Relaxed surfaces of GaVO4 (P-1)

Miller indices refer to the conventional cell with roughly a = 6.6 Å, b = 7.9 Å, c = 9.2 Å, alpha = 96.5°, beta = 106.9°, gamma = 101.5°. A slab's termination, or an adsorbate's site, needn't be the most stable one. Unless it was free, the lattice is the bulk crystal's, which may come from another functional.

A (01-1) slab (12 Ga, 48 O and 12 V atoms), relaxed in r2SCAN:
72
Lattice="6.6431 0 0 -2.4316 10.6713 0 0 0 26.0112" pbc="T T F"
O 0.358 5.035 7.254
O 4.147 1.029 7.419
O 3.365 9.355 7.428
O 2.32 3.125 7.521
O 3.419 5.755 7.519
O 0.465 1.107 7.718
Ga 5.312 5.458 7.877
V 5.604 0.296 8.037
Ga 2.348 1.176 8.034
V 1.914 4.662 7.966
O -1.285 7.327 7.973
Ga 3.356 7.651 8.093
O 1.459 7.552 8.264
O -0.083 9.878 8.37
V 0.03 8.279 8.783
O 5.197 4.28 9.254
O 1.783 4.689 9.628
O 5.339 0.189 9.691
O 2.493 1.651 9.857
O 3.647 7.574 9.946
O -0.108 8.087 10.477
V 5.233 4.063 10.947
O 5.473 2.458 11.316
V 2.098 1.402 11.448
Ga 5.463 0.516 11.544
O 0.764 0.404 11.567
O 3.791 4.642 11.561
Ga 1.885 4.73 11.578
O -0.09 5.091 11.618
V 3.281 7.71 11.557
O 1.872 6.657 11.825
Ga -0.087 6.976 11.946
O 2.85 9.258 11.889
O 3.545 0.655 12.187
O 1.753 2.95 12.184
O 4.723 7.221 12.451
O 5.63 0.675 13.56
O 1.958 4.947 13.827
O 0.165 7.242 13.824
Ga 3.798 0.92 14.066
O -1.571 9.31 14.123
O 1.838 1.239 14.186
O 3.801 2.805 14.393
Ga 1.825 3.167 14.433
O -0.081 3.254 14.45
O 2.946 7.492 14.444
V 0.43 0.186 14.454
Ga 4.891 7.38 14.467
V 1.613 6.495 14.563
O 4.881 5.438 14.695
V 5.121 3.834 15.064
O 1.387 10.48 15.535
O 0.063 0.323 16.065
O 1.218 6.246 16.154
O -1.629 7.708 16.32
O 1.928 3.207 16.383
O 5.157 3.617 16.757
V 1.249 10.288 17.228
O 1.362 8.69 17.642
O 2.252 0.344 17.747
Ga 0.354 0.245 17.918
O 4.995 0.57 18.038
V 1.797 3.234 18.045
Ga 1.363 6.72 17.978
V 4.75 7.6 17.974
Ga 5.041 2.438 18.135
O 3.246 6.789 18.293
O 0.292 2.141 18.493
O 1.391 4.771 18.49
O -0.436 6.868 18.592
O -2.086 9.213 18.583
O 3.353 2.862 18.757

A (001) slab (12 Ga, 48 O and 12 V atoms), relaxed in r2SCAN:
72
Lattice="6.6431 0 0 -1.5708 7.7786 0 0 0 30.7968" pbc="T T F"
O 4.516 1.422 7.226
O 2.573 6.105 7.249
O 2.647 3.342 7.368
O 1.451 0.976 7.813
Ga 6.207 1.353 7.898
V 3.034 1.968 8.006
V 3.021 6.488 8.712
O 4.571 7.464 8.703
O -0.417 2.848 8.909
O -0.191 5.538 9.238
Ga -0.219 7.363 9.189
O 1.695 7.486 9.435
O 3.322 5.126 9.642
O 3.307 2.262 9.75
V -0.183 4.061 10.05
O 1.27 0.536 10.843
O 1.253 3.849 10.852
Ga 3.171 3.767 10.926
Ga 3.293 0.727 11.104
O 5.197 0.615 11.311
O 5.163 4.026 11.265
V 0.005 0.506 12.13
O 3.168 2.209 12.314
O 1.46 7.035 12.319
O 3.166 4.853 12.572
Ga 5.109 4.954 12.93
O 5.143 6.789 12.956
O 0.183 1.769 13.214
V 1.776 5.711 13.263
O 0.323 4.693 13.374
V 3.468 2.476 14.034
O 4.878 3.56 14.218
Ga 0.163 3.12 14.617
O 3.917 1.071 14.777
O 2.096 3.085 14.763
O 2.208 6.205 14.768
O -0.123 1.818 16.019
O 0.014 4.463 16.029
O 0.127 7.583 16.034
Ga 2.06 7.548 16.18
O 3.988 7.108 16.579
V 0.325 0.414 16.762
O 1.899 5.975 17.423
V 0.447 4.957 17.534
O 3.61 1.12 17.583
O 3.723 3.879 17.841
Ga 3.756 5.714 17.866
O -0.943 5.815 18.224
O 0.626 0.68 18.483
O 0.762 3.633 18.478
V 3.788 2.383 18.667
O 5.24 2.274 19.486
O 3.702 6.642 19.532
Ga 0.5 2.162 19.693
O 0.97 6.819 19.944
Ga -0.948 6.901 19.871
O 2.524 2.353 19.954
V 2.406 6.607 20.747
O 0.486 0.627 21.047
O -1.1 5.541 21.155
O 0.527 3.182 21.362
Ga 2.441 3.304 21.608
O 2.414 5.129 21.558
O 4.21 0.042 21.888
O 4.294 3.203 22.094
V -0.799 4.18 22.085
V 0.76 0.921 22.791
Ga 4.229 1.536 22.899
O 2.342 1.913 22.984
O -0.425 7.325 23.429
O -0.351 4.563 23.548
O 5.921 1.467 23.571

A (010) slab (12 Ga, 48 O and 12 V atoms), relaxed in r2SCAN with the first 42 atoms held:
72
Lattice="6.6431 0 0 2.6407 8.8727 0 0 0 31.5876" pbc="T T F"
O 6.057 2.583 11.816
O 5.638 7.765 11.899
O 2.344 3.207 11.998
O 8.46 8.579 11.962
Ga 3.787 8.276 12.071
O 5.287 5.118 12.23
V 7.072 8.017 12.918
V 5.714 3.713 12.972
O 7.498 6.613 13.66
Ga 2.355 3.454 13.819
O 4.325 3.151 13.929
O 3.799 8.524 13.892
O 7.148 3.965 13.991
O 4.088 0.275 14.074
O 2.61 4.998 14.926
O 2.331 1.986 15.031
V 1.069 0.712 15.231
O 6.243 1.506 15.201
Ga 4.341 1.754 15.282
Ga 7.329 5.51 15.265
O 5.391 5.669 15.26
V 4.033 5.048 16.005
O 7.624 7.138 16.272
O 4.372 3.404 16.564
O 3.917 8.741 16.661
O 7.297 4.418 16.875
O 4.202 0.882 16.972
O 3.59 6.022 17.265
V 7.182 8.111 17.531
Ga 4.232 2.533 18.254
O 2.331 2.78 18.335
V 7.504 3.575 18.306
O 5.823 7.49 18.277
Ga 3.885 7.649 18.271
O 6.243 2.301 18.506
O 8.604 8.161 18.61
O 1.426 0.322 19.545
O 4.486 4.012 19.463
O 4.248 1.135 19.608
O 7.416 4.635 19.644
Ga 6.218 0.832 19.718
O 3.717 6.547 19.876
O 4.052 3.816 7.269
O 7.139 4.084 7.331
Ga 2.301 4.171 7.859
V 5.589 3.853 8.151
O 2.438 5.945 8.395
O 5.782 2.45 9.051
O 5.331 5.137 9.233
O 2.235 2.98 9.277
O 8.51 8.5 9.283
V 2.115 6.904 9.746
Ga 5.808 1.162 10.462
O 7.385 6.293 10.524
O 3.907 1.314 10.727
V 2.446 2.117 10.692
Ga 5.489 6.194 10.73
O 3.613 6.842 10.791
O 1.165 0.892 10.865
V 2.9 0.476 20.565
V 4.184 5.159 20.631
O 6.062 7.999 21.21
Ga 7.366 4.718 21.447
O 6.133 1.463 21.463
O 5.621 5.277 21.608
O 2.693 4.716 21.654
O 2.479 1.564 21.81
Ga 2.761 3.114 22.664
O 7.501 3.5 22.887
V 6.042 2.268 22.973
O 4.45 2.987 23.296
O 6.401 1.257 24.125
